Relaxed structures from a DFT study of interstitial C next to interstitial O in SiC (P63mc)

They can include metastable forms and reference structures, such as a clean host or a free molecule. Learned potentials proposed many of the starting structures, and made any amorphous part.

A periodic cell (C201OSi200, charge +1, net moment 1 μB), relaxed in DD-r2SCAN (15.1% exact exchange):
402
Lattice="15.3472 0 0 -7.6736 13.2911 0 0 0 20.0951" pbc="T T T"
Si 13.812 2.645 0
Si 6.139 5.307 -0.001
Si 4.605 7.965 -0.001
Si 7.673 7.965 -0.001
C -1.535 13.18 1.737
C 4.605 2.645 1.839
C 7.672 2.645 1.839
C -3.077 10.561 1.813
C 0.007 10.561 1.813
C -4.62 13.285 1.843
C 1.55 13.285 1.843
C 1.546 2.641 1.887
C 10.732 2.641 1.887
C 13.812 2.643 1.886
C 0.003 5.294 1.882
C 3.077 5.293 1.886
C 6.139 5.303 1.894
C 9.201 5.293 1.886
C 12.275 5.294 1.882
C -1.535 7.939 1.865
C 1.54 7.943 1.873
C 10.737 7.943 1.873
C 4.605 7.963 1.885
C 7.673 7.963 1.885
C 3.068 10.62 1.878
C 6.139 10.625 1.883
C 9.209 10.62 1.878
C 4.604 13.281 1.882
C 7.673 13.281 1.882
Si 6.139 1.698 2.16
Si -3.131 12.317 2.364
Si 0.061 12.317 2.364
Si 0.003 1.761 2.513
Si 3.085 1.758 2.506
Si 9.192 1.758 2.506
Si 12.274 1.761 2.513
Si -1.535 4.415 2.512
Si 1.538 4.415 2.514
Si 4.611 4.415 2.518
Si 7.667 4.415 2.518
Si 10.739 4.415 2.514
Si -3.073 7.064 2.505
Si 0.003 7.064 2.505
Si 3.074 7.07 2.511
Si 6.139 7.082 2.517
Si 9.203 7.07 2.511
Si -4.615 9.709 2.491
Si -1.535 9.705 2.471
Si 1.545 9.709 2.492
Si 4.605 9.738 2.511
Si 7.672 9.738 2.511
Si -6.143 12.393 2.506
Si 3.073 12.393 2.506
Si 6.139 12.397 2.512
O 6.139 1.235 3.749
C -3.164 12.257 4.235
C 0.094 12.257 4.236
C 0.007 1.769 4.405
C 3.113 1.774 4.413
C 9.164 1.774 4.413
C 12.27 1.769 4.405
C -1.535 4.421 4.403
C 1.539 4.423 4.407
C 10.738 4.423 4.407
C 4.597 4.452 4.42
C 7.68 4.451 4.42
C -3.073 7.072 4.397
C 0.003 7.072 4.397
C 3.072 7.086 4.402
C 6.139 7.095 4.409
C 9.205 7.086 4.402
C -4.622 9.707 4.386
C -1.535 9.712 4.371
C 1.552 9.707 4.386
C 4.603 9.751 4.401
C 7.674 9.751 4.401
C -6.124 12.41 4.402
C 3.054 12.41 4.402
C 6.139 12.407 4.403
Si -1.535 12.944 4.445
C 6.139 1.899 5.049
Si 1.538 2.655 5.035
Si 10.739 2.655 5.035
Si 13.812 2.654 5.027
Si -0.001 5.306 5.026
Si 3.057 5.334 5.036
Si 6.139 5.335 5.044
Si 9.22 5.334 5.036
Si 12.278 5.306 5.026
Si -1.535 7.949 5.014
Si 1.539 7.956 5.022
Si 4.602 7.981 5.027
Si 7.675 7.981 5.027
Si 10.738 7.956 5.022
Si -6.135 10.631 5.019
Si -3.09 10.561 4.991
Si 0.02 10.561 4.991
Si 3.065 10.631 5.019
Si 6.139 10.636 5.024
Si -7.669 13.289 5.025
Si -4.571 13.285 5.017
Si 1.501 13.285 5.017
Si 4.599 13.289 5.025
Si 4.505 2.769 5.191
Si 7.772 2.769 5.191
C 6.138 0.65 5.844
C 0.004 0.007 6.908
C 3.099 0.02 6.912
C 9.178 0.02 6.912
C 12.273 0.007 6.908
C -1.535 2.663 6.909
C 1.535 2.672 6.922
C 10.742 2.672 6.922
C -3.068 5.325 6.91
C -0.002 5.325 6.91
C 3.056 5.345 6.923
C 6.139 5.338 6.928
C 9.221 5.345 6.923
C -4.596 7.994 6.905
C -1.535 7.987 6.898
C 1.526 7.994 6.905
C 4.601 7.99 6.911
C 7.677 7.99 6.911
C -6.131 10.647 6.904
C 3.061 10.647 6.904
C 6.139 10.643 6.907
C -3.059 10.669 6.88
C -0.011 10.669 6.88
C 4.554 2.733 7.044
C 7.723 2.733 7.044
C 6.139 0.165 7.19
Si 1.536 0.896 7.541
Si 10.741 0.896 7.541
Si 13.812 0.892 7.539
Si -0.006 3.553 7.543
Si 12.284 3.553 7.543
Si -1.535 6.214 7.537
Si 1.522 6.227 7.545
Si 10.755 6.227 7.545
Si -3.062 8.885 7.529
Si -0.009 8.885 7.529
Si 3.064 8.876 7.537
Si 6.139 8.874 7.539
Si 9.213 8.876 7.537
Si -4.598 11.538 7.537
Si 1.528 11.538 7.537
Si 4.602 11.527 7.537
Si 7.676 11.527 7.537
Si -1.535 11.573 7.548
Si 3.028 3.598 7.609
Si 6.139 3.593 7.616
Si 9.249 3.598 7.609
Si 4.597 6.225 7.552
Si 7.68 6.225 7.552
Si 4.542 0.965 7.679
Si 7.735 0.965 7.679
C 1.532 0.899 9.433
C 10.745 0.899 9.433
C 13.812 0.895 9.427
C -0.005 3.556 9.432
C 12.282 3.556 9.432
C -1.535 6.218 9.425
C 1.527 6.224 9.433
C 4.6 6.217 9.44
C 7.677 6.217 9.44
C 10.75 6.224 9.433
C -3.066 8.886 9.419
C -0.004 8.886 9.419
C 3.067 8.875 9.426
C 6.139 8.872 9.428
C 9.211 8.875 9.426
C -4.602 11.539 9.429
C 1.532 11.539 9.429
C 4.603 11.529 9.425
C 7.674 11.529 9.425
C -1.535 11.553 9.433
C 4.569 0.926 9.529
C 7.708 0.926 9.529
C 3.045 3.578 9.479
C 6.139 3.566 9.486
C 9.232 3.578 9.479
Si -4.599 7.995 10.047
Si -1.535 7.992 10.043
Si 1.529 7.995 10.047
Si -6.138 10.646 10.048
Si 3.068 10.646 10.048
Si 6.139 10.643 10.048
Si -0.003 0.009 10.05
Si 3.05 0.013 10.088
Si 6.139 0.034 10.083
Si 9.227 0.013 10.088
Si 12.28 0.009 10.05
Si -1.535 2.667 10.053
Si 1.522 2.671 10.07
Si 4.587 2.697 10.105
Si 7.691 2.697 10.105
Si 10.755 2.671 10.07
Si -3.066 5.33 10.051
Si -0.004 5.33 10.051
Si 3.058 5.346 10.073
Si 6.139 5.342 10.075
Si 9.219 5.346 10.073
Si 4.602 7.991 10.052
Si 7.675 7.991 10.052
Si -3.068 10.655 10.05
Si -0.002 10.655 10.05
C -0.002 0.006 11.934
C 12.279 0.006 11.934
C -1.535 2.664 11.935
C 1.528 2.664 11.947
C 10.749 2.664 11.947
C -3.068 5.324 11.933
C -0.002 5.324 11.933
C 3.066 5.334 11.949
C 9.211 5.334 11.949
C -4.602 7.986 11.929
C -1.535 7.984 11.925
C 1.532 7.986 11.929
C 4.603 7.986 11.935
C 7.674 7.986 11.935
C -6.14 10.641 11.931
C -3.07 10.644 11.931
C 0 10.644 11.931
C 3.07 10.641 11.931
C 6.139 10.641 11.931
C 3.058 0.005 11.958
C 6.139 0.013 11.955
C 9.219 0.005 11.958
C 4.599 2.68 11.971
C 7.678 2.68 11.971
C 6.139 5.335 11.952
Si -0.004 1.776 12.567
Si 3.063 1.781 12.577
Si 6.139 1.787 12.58
Si 9.214 1.781 12.577
Si 12.281 1.776 12.567
Si -1.535 4.436 12.562
Si 1.532 4.439 12.567
Si 10.745 4.439 12.567
Si 4.602 4.451 12.581
Si 7.675 4.451 12.581
Si -3.069 7.096 12.556
Si -0.001 7.096 12.556
Si 3.068 7.103 12.565
Si 6.139 7.104 12.568
Si 9.21 7.103 12.565
Si -4.605 9.755 12.557
Si -1.535 9.754 12.555
Si 1.535 9.755 12.557
Si 4.604 9.755 12.56
Si 7.673 9.755 12.56
Si -6.147 12.408 12.57
Si -3.073 12.412 12.568
Si 0.003 12.412 12.568
Si 3.077 12.408 12.57
Si 6.139 12.41 12.561
C -3.071 7.088 14.445
C 0.001 7.088 14.445
C -4.608 9.746 14.443
C -1.535 9.745 14.442
C 1.538 9.746 14.443
C 4.605 9.748 14.45
C 7.672 9.748 14.45
C 6.139 12.404 14.45
C -0.003 1.771 14.454
C 3.066 1.774 14.459
C 6.139 1.776 14.461
C 9.211 1.774 14.459
C 12.28 1.771 14.454
C -1.535 4.43 14.451
C 1.534 4.432 14.454
C 4.604 4.439 14.463
C 7.673 4.439 14.463
C 10.743 4.432 14.454
C 3.071 7.093 14.452
C 6.139 7.095 14.455
C 9.206 7.093 14.452
C -6.145 12.403 14.455
C -3.072 12.404 14.451
C 0.002 12.404 14.451
C 3.075 12.403 14.455
Si -1.535 2.658 15.073
Si 1.531 2.659 15.071
Si 4.602 2.662 15.07
Si 7.675 2.662 15.07
Si 10.746 2.659 15.071
Si -3.069 5.316 15.069
Si -0.001 5.316 15.069
Si 3.068 5.321 15.073
Si 6.139 5.324 15.077
Si 9.209 5.321 15.073
Si -1.535 7.971 15.059
Si 1.536 7.974 15.065
Si 4.604 7.978 15.073
Si 7.673 7.978 15.073
Si 10.741 7.974 15.065
Si -3.074 10.627 15.057
Si 0.004 10.627 15.057
Si 3.072 10.63 15.068
Si 6.139 10.633 15.07
Si 9.205 10.63 15.068
Si -4.609 13.289 15.066
Si -1.535 13.289 15.063
Si 1.539 13.289 15.066
Si 4.607 13.289 15.072
Si 7.67 13.289 15.072
C 4.602 2.655 16.95
C 7.675 2.655 16.95
C -1.535 7.96 16.94
C 1.539 7.964 16.947
C 10.738 7.964 16.947
C -3.077 10.616 16.934
C 0.007 10.616 16.934
C -4.61 13.283 16.946
C -1.535 13.278 16.941
C 1.54 13.283 16.946
C 1.531 2.653 16.952
C 10.746 2.653 16.952
C 13.812 2.652 16.957
C 0 5.308 16.953
C 3.07 5.313 16.955
C 6.139 5.316 16.957
C 9.207 5.313 16.955
C 12.277 5.308 16.953
C 4.605 7.969 16.957
C 7.672 7.969 16.957
C 3.072 10.624 16.951
C 6.139 10.627 16.955
C 9.205 10.624 16.951
C 4.607 13.284 16.954
C 7.67 13.284 16.954
Si -1.535 11.49 17.536
Si 1.529 0.881 17.572
Si 4.599 0.878 17.555
Si 7.678 0.878 17.555
Si 10.748 0.881 17.572
Si 13.812 0.879 17.583
Si -0.001 3.537 17.582
Si 3.063 3.541 17.57
Si 6.139 3.543 17.568
Si 9.214 3.541 17.57
Si 12.278 3.537 17.582
Si -1.535 6.19 17.576
Si 1.535 6.193 17.579
Si 4.604 6.198 17.584
Si 7.674 6.198 17.584
Si 10.742 6.193 17.579
Si -3.071 8.84 17.561
Si 0.001 8.84 17.561
Si 3.07 8.852 17.579
Si 6.139 8.855 17.584
Si 9.208 8.852 17.579
Si -4.607 11.507 17.565
Si 1.537 11.507 17.565
Si 4.605 11.512 17.58
Si 7.672 11.512 17.58
C 4.602 0.869 19.44
C 7.675 0.869 19.44
C -3.072 8.821 19.444
C 0.002 8.821 19.444
C -1.535 11.46 19.407
C 1.528 0.878 19.46
C 10.749 0.878 19.46
C 13.812 0.875 19.474
C 0 3.529 19.475
C 3.061 3.536 19.459
C 6.139 3.537 19.457
C 9.216 3.536 19.459
C 12.277 3.529 19.475
C -1.535 6.178 19.466
C 1.537 6.183 19.47
C 4.604 6.191 19.477
C 7.673 6.191 19.477
C 10.74 6.183 19.47
C 3.069 8.847 19.471
C 9.208 8.847 19.471
C 6.139 8.851 19.475
C -4.605 11.502 19.455
C 1.535 11.502 19.455
C 4.604 11.508 19.471
C 7.673 11.508 19.471
Si 4.591 2.653 20.039
Si 7.686 2.653 20.039
Si -3.073 10.585 20.036
Si 0.003 10.585 20.036
Si -1.535 13.223 19.976
Si 1.533 2.645 20.091
Si 10.744 2.645 20.091
Si 0.001 5.299 20.091
Si 3.071 5.304 20.092
Si 9.207 5.304 20.092
Si 12.276 5.299 20.091
Si -1.535 7.945 20.074
Si 1.537 7.951 20.083
Si 10.74 7.951 20.083
Si 3.07 10.62 20.085
Si 6.139 10.623 20.093
Si 9.207 10.62 20.085
Si -4.615 13.281 20.055
Si 1.545 13.281 20.055
Si 4.605 13.28 20.09
Si 7.672 13.28 20.09

A periodic cell (C201OSi200), relaxed in DD-r2SCAN (15.1% exact exchange):
402
Lattice="15.3472 0 0 -7.6736 13.2911 0 0 0 20.0951" pbc="T T T"
Si 10.741 2.644 0
Si 13.811 2.645 0.002
Si -0.001 5.3 -0.002
Si 3.068 5.306 -0.001
Si 6.137 5.307 0.002
Si 9.204 5.302 0
Si 12.274 5.299 -0.002
Si 4.603 7.966 0.001
Si 7.671 7.965 0.001
Si 6.137 10.624 0
Si 4.602 13.28 -0.001
C -1.548 13.183 1.732
C 4.602 2.649 1.841
C 7.667 2.641 1.846
C -3.079 10.554 1.804
C 0 10.579 1.834
C -4.623 13.285 1.84
C 1.544 2.642 1.886
C 10.729 2.641 1.889
C 13.811 2.644 1.887
C 0.001 5.296 1.883
C 3.073 5.298 1.885
C 6.137 5.304 1.894
C 9.198 5.291 1.887
C 12.273 5.294 1.883
C -1.537 7.94 1.867
C 10.735 7.941 1.872
C 1.535 7.95 1.876
C 4.603 7.965 1.886
C 7.671 7.964 1.885
C 3.065 10.622 1.88
C 6.137 10.625 1.883
C 9.207 10.621 1.877
C 1.534 13.281 1.862
C 4.599 13.281 1.885
C 7.671 13.281 1.882
Si 6.13 1.692 2.174
Si -3.134 12.31 2.362
Si 0.025 12.339 2.411
Si 0.004 1.761 2.516
Si 3.085 1.758 2.514
Si 9.189 1.758 2.517
Si 12.273 1.761 2.517
Si -1.536 4.415 2.515
Si 1.537 4.416 2.517
Si 4.606 4.42 2.525
Si 7.663 4.411 2.524
Si 10.737 4.414 2.517
Si -3.075 7.064 2.507
Si 0 7.066 2.508
Si 3.07 7.074 2.514
Si 6.137 7.083 2.519
Si 9.2 7.068 2.513
Si -4.616 9.708 2.492
Si -1.539 9.708 2.477
Si 1.538 9.719 2.499
Si 4.603 9.74 2.513
Si 7.672 9.739 2.513
Si -6.142 12.395 2.514
Si 3.065 12.394 2.512
Si 6.137 12.398 2.515
O 6.127 1.228 3.758
C -3.196 12.214 4.206
C 0.025 12.31 4.308
C 0.011 1.769 4.406
C 3.118 1.78 4.415
C 9.179 1.775 4.419
C 12.275 1.769 4.407
C -1.535 4.421 4.404
C 1.539 4.425 4.408
C 7.679 4.447 4.422
C 10.738 4.422 4.409
C 4.588 4.469 4.417
C -3.074 7.07 4.398
C 0.002 7.073 4.398
C 3.065 7.097 4.403
C 6.138 7.098 4.409
C 9.202 7.081 4.403
C -4.631 9.694 4.385
C -1.538 9.709 4.374
C 1.54 9.725 4.39
C 4.601 9.753 4.402
C 7.673 9.751 4.401
C -6.122 12.414 4.403
C 3.047 12.41 4.404
C 6.137 12.407 4.403
Si -1.632 12.986 4.555
Si 3.135 -0.001 5.032
Si 9.171 -0.001 5.03
C 6.148 1.924 5.048
Si -1.53 2.653 5.029
Si 1.548 2.653 5.036
Si 10.744 2.654 5.038
Si 0.001 5.307 5.028
Si 3.055 5.341 5.037
Si 6.135 5.333 5.044
Si 9.216 5.328 5.037
Si 12.278 5.306 5.028
Si -1.535 7.95 5.017
Si 1.533 7.968 5.024
Si 4.601 7.982 5.028
Si 7.674 7.981 5.028
Si 10.734 7.951 5.023
Si -3.099 10.55 4.987
Si -6.135 10.636 5.018
Si 0.004 10.579 5.007
Si 3.062 10.634 5.022
Si 6.138 10.637 5.024
Si -7.662 13.287 5.026
Si 4.598 13.289 5.027
Si 4.522 2.774 5.196
Si 7.773 2.754 5.195
C 5.74 0.724 5.896
C 0.006 0.007 6.909
C 3.076 0 6.916
C 9.213 0.02 6.915
C 12.284 0.007 6.909
C -1.531 2.663 6.911
C 1.539 2.671 6.923
C 10.749 2.673 6.925
C -3.066 5.323 6.912
C -0.001 5.324 6.912
C 6.145 5.342 6.927
C 9.223 5.341 6.924
C 3.052 5.352 6.924
C -4.595 7.99 6.906
C -1.533 7.983 6.901
C 1.528 7.992 6.907
C 4.603 7.989 6.911
C 7.679 7.989 6.911
C -6.13 10.641 6.904
C -0.001 10.649 6.89
C 3.067 10.645 6.906
C 6.142 10.642 6.908
C -3.056 10.665 6.877
C 7.727 2.724 7.046
C 4.554 2.777 7.049
C 6.221 0.108 7.198
Si 1.546 0.89 7.542
Si 4.604 0.941 7.524
Si 10.756 0.895 7.542
Si 13.82 0.891 7.538
Si 0 3.55 7.542
Si 12.287 3.552 7.544
Si -1.533 6.212 7.538
Si 1.524 6.228 7.544
Si 4.599 6.221 7.549
Si 7.682 6.223 7.549
Si 10.755 6.224 7.545
Si -3.059 8.886 7.527
Si -0.003 8.88 7.531
Si 3.066 8.874 7.537
Si 6.141 8.872 7.538
Si 9.215 8.875 7.535
Si -4.596 11.538 7.536
Si 1.532 11.536 7.537
Si 4.606 11.527 7.536
Si 7.681 11.527 7.534
Si -1.518 11.571 7.546
Si 3.033 3.602 7.611
Si 6.137 3.591 7.612
Si 9.248 3.591 7.608
Si 7.749 0.942 7.667
C 1.53 0.901 9.434
C 10.751 0.899 9.435
C 13.815 0.895 9.428
C -0.004 3.557 9.433
C 12.285 3.556 9.434
C -1.534 6.217 9.427
C 1.527 6.224 9.434
C 4.602 6.216 9.44
C 7.679 6.217 9.44
C 10.752 6.222 9.434
C -3.064 8.883 9.419
C -0.002 8.882 9.422
C 3.068 8.874 9.427
C 6.14 8.871 9.428
C 9.212 8.874 9.426
C -4.599 11.536 9.428
C -1.531 11.544 9.434
C 1.535 11.538 9.431
C 4.606 11.528 9.427
C 7.677 11.528 9.425
C 4.567 0.932 9.469
C 7.716 0.925 9.523
C 3.041 3.581 9.481
C 6.143 3.566 9.484
C 9.236 3.577 9.48
Si 0.003 0.01 10.048
Si 6.125 0.043 10.045
Si -4.597 7.994 10.045
Si -1.534 7.991 10.042
Si 1.53 7.994 10.047
Si -6.132 10.647 10.045
Si 3.069 10.646 10.047
Si 6.142 10.643 10.047
Si -3.064 10.655 10.045
Si -0.002 10.654 10.049
Si 3.069 0.025 10.059
Si 9.226 0.014 10.084
Si 12.283 0.009 10.05
Si -1.532 2.666 10.052
Si 1.524 2.671 10.067
Si 4.586 2.679 10.078
Si 7.692 2.692 10.097
Si 10.757 2.67 10.069
Si -3.065 5.329 10.051
Si -0.002 5.329 10.05
Si 3.059 5.343 10.071
Si 6.14 5.337 10.072
Si 9.22 5.344 10.071
Si 4.604 7.989 10.051
Si 7.678 7.989 10.051
C -0.001 0.006 11.934
C 3.062 0.005 11.945
C 6.138 0.014 11.938
C 12.281 0.005 11.936
C -1.534 2.663 11.936
C 1.529 2.664 11.947
C 10.75 2.663 11.948
C -3.068 5.323 11.934
C -0.001 5.324 11.934
C 3.067 5.334 11.949
C 9.212 5.333 11.949
C -4.601 7.985 11.929
C -1.534 7.983 11.927
C 1.534 7.986 11.931
C 4.604 7.986 11.935
C 7.675 7.986 11.935
C -6.139 10.641 11.93
C -3.068 10.643 11.93
C 0.002 10.643 11.932
C 3.072 10.641 11.932
C 6.14 10.64 11.931
C 9.221 0.004 11.958
C 4.601 2.678 11.959
C 7.68 2.679 11.968
C 6.14 5.334 11.951
Si -0.002 1.775 12.566
Si 3.068 1.779 12.567
Si 6.137 1.785 12.569
Si 9.213 1.78 12.575
Si 12.282 1.775 12.567
Si -1.534 4.435 12.562
Si 1.534 4.438 12.565
Si 4.603 4.446 12.573
Si 7.675 4.448 12.578
Si 10.746 4.438 12.567
Si -3.068 7.096 12.556
Si 0 7.096 12.556
Si 3.069 7.102 12.565
Si 6.139 7.103 12.567
Si 9.21 7.102 12.564
Si -4.603 9.756 12.554
Si -1.534 9.755 12.553
Si 1.536 9.756 12.556
Si 4.606 9.755 12.56
Si 7.675 9.755 12.559
Si -6.141 12.41 12.562
Si -3.07 12.416 12.557
Si -0.001 12.415 12.559
Si 3.077 12.408 12.57
Si 6.141 12.41 12.56
C -3.071 7.088 14.446
C 0.001 7.088 14.446
C -4.608 9.746 14.442
C -1.535 9.745 14.442
C 1.538 9.747 14.445
C 7.672 9.748 14.449
C -3.072 12.405 14.446
C 0.001 12.405 14.448
C -0.003 1.771 14.454
C 3.067 1.774 14.454
C 6.138 1.775 14.456
C 9.211 1.773 14.459
C 12.28 1.771 14.456
C -1.535 4.43 14.452
C 1.534 4.433 14.454
C 4.604 4.438 14.459
C 7.673 4.438 14.462
C 10.743 4.432 14.455
C 3.071 7.094 14.453
C 6.138 7.095 14.456
C 9.206 7.093 14.452
C 4.605 9.748 14.451
C -6.144 12.403 14.451
C 3.075 12.403 14.456
C 6.138 12.404 14.451
Si 6.138 -0.001 15.059
Si -1.535 2.657 15.074
Si 1.532 2.658 15.068
Si 4.602 2.662 15.066
Si 7.674 2.661 15.068
Si 10.745 2.658 15.072
Si -3.069 5.316 15.07
Si 0 5.316 15.069
Si 3.069 5.321 15.071
Si 6.138 5.323 15.075
Si 9.208 5.321 15.072
Si -1.534 7.972 15.06
Si 1.536 7.975 15.066
Si 4.604 7.978 15.073
Si 7.673 7.978 15.072
Si 10.741 7.974 15.064
Si -3.073 10.629 15.054
Si 0.003 10.629 15.056
Si 3.072 10.631 15.069
Si 6.139 10.633 15.07
Si 9.206 10.631 15.066
Si -4.608 13.289 15.061
Si 1.537 13.288 15.065
Si 4.607 13.289 15.073
Si 7.671 13.289 15.07
C 4.601 2.656 16.947
C 7.673 2.655 16.949
C -1.535 7.961 16.941
C 1.537 7.965 16.949
C 10.737 7.963 16.946
C -3.077 10.616 16.932
C 0.006 10.617 16.934
C 9.204 10.624 16.949
C -4.611 13.283 16.943
C -1.537 13.279 16.94
C 1.537 13.282 16.946
C 1.531 2.654 16.95
C 10.744 2.652 16.954
C 13.811 2.652 16.958
C 0 5.309 16.954
C 3.069 5.314 16.954
C 6.137 5.316 16.957
C 9.206 5.312 16.955
C 12.276 5.308 16.954
C 4.604 7.97 16.958
C 7.671 7.97 16.957
C 3.071 10.625 16.953
C 6.137 10.627 16.955
C 4.605 13.285 16.956
C 7.669 13.284 16.953
Si -1.536 11.492 17.537
Si 1.529 0.881 17.572
Si 4.598 0.879 17.554
Si 7.676 0.878 17.557
Si 10.744 0.879 17.577
Si 13.811 0.879 17.584
Si -0.002 3.537 17.583
Si 3.063 3.541 17.571
Si 6.137 3.542 17.569
Si 9.211 3.54 17.573
Si 12.277 3.536 17.584
Si -1.536 6.191 17.578
Si 1.534 6.194 17.581
Si 4.603 6.198 17.585
Si 7.672 6.198 17.585
Si 10.741 6.193 17.58
Si -3.073 8.84 17.56
Si 0 8.844 17.565
Si 3.068 8.853 17.582
Si 6.138 8.855 17.585
Si 9.207 8.853 17.579
Si -4.608 11.509 17.564
Si 1.535 11.509 17.569
Si 4.603 11.512 17.582
Si 7.672 11.512 17.581
C 4.598 0.872 19.438
C 7.672 0.869 19.441
C -3.075 8.819 19.441
C -1.538 11.462 19.407
C 1.525 0.879 19.458
C 10.743 0.876 19.467
C 13.809 0.875 19.475
C -0.002 3.53 19.475
C 3.059 3.538 19.459
C 6.137 3.537 19.458
C 9.213 3.534 19.461
C 12.275 3.529 19.476
C -1.536 6.179 19.467
C 1.534 6.186 19.471
C 4.603 6.193 19.477
C 7.671 6.192 19.477
C 10.738 6.182 19.47
C 0 8.829 19.452
C 3.067 8.849 19.472
C 9.207 8.848 19.47
C 6.137 8.852 19.475
C -4.607 11.503 19.453
C 1.532 11.504 19.46
C 4.602 11.509 19.473
C 7.672 11.509 19.471
Si 4.589 2.654 20.044
Si 7.682 2.652 20.046
Si -3.075 10.583 20.034
Si -1.54 13.225 19.981
Si 1.532 2.645 20.093
Si -1.537 7.947 20.077
Si 1.534 7.955 20.087
Si 10.738 7.951 20.083
Si -0.001 10.595 20.052
Si 3.067 10.621 20.09
Si 9.206 10.621 20.087
Si -4.617 13.283 20.058
Si 1.536 13.28 20.07
Si 7.67 13.28 20.093
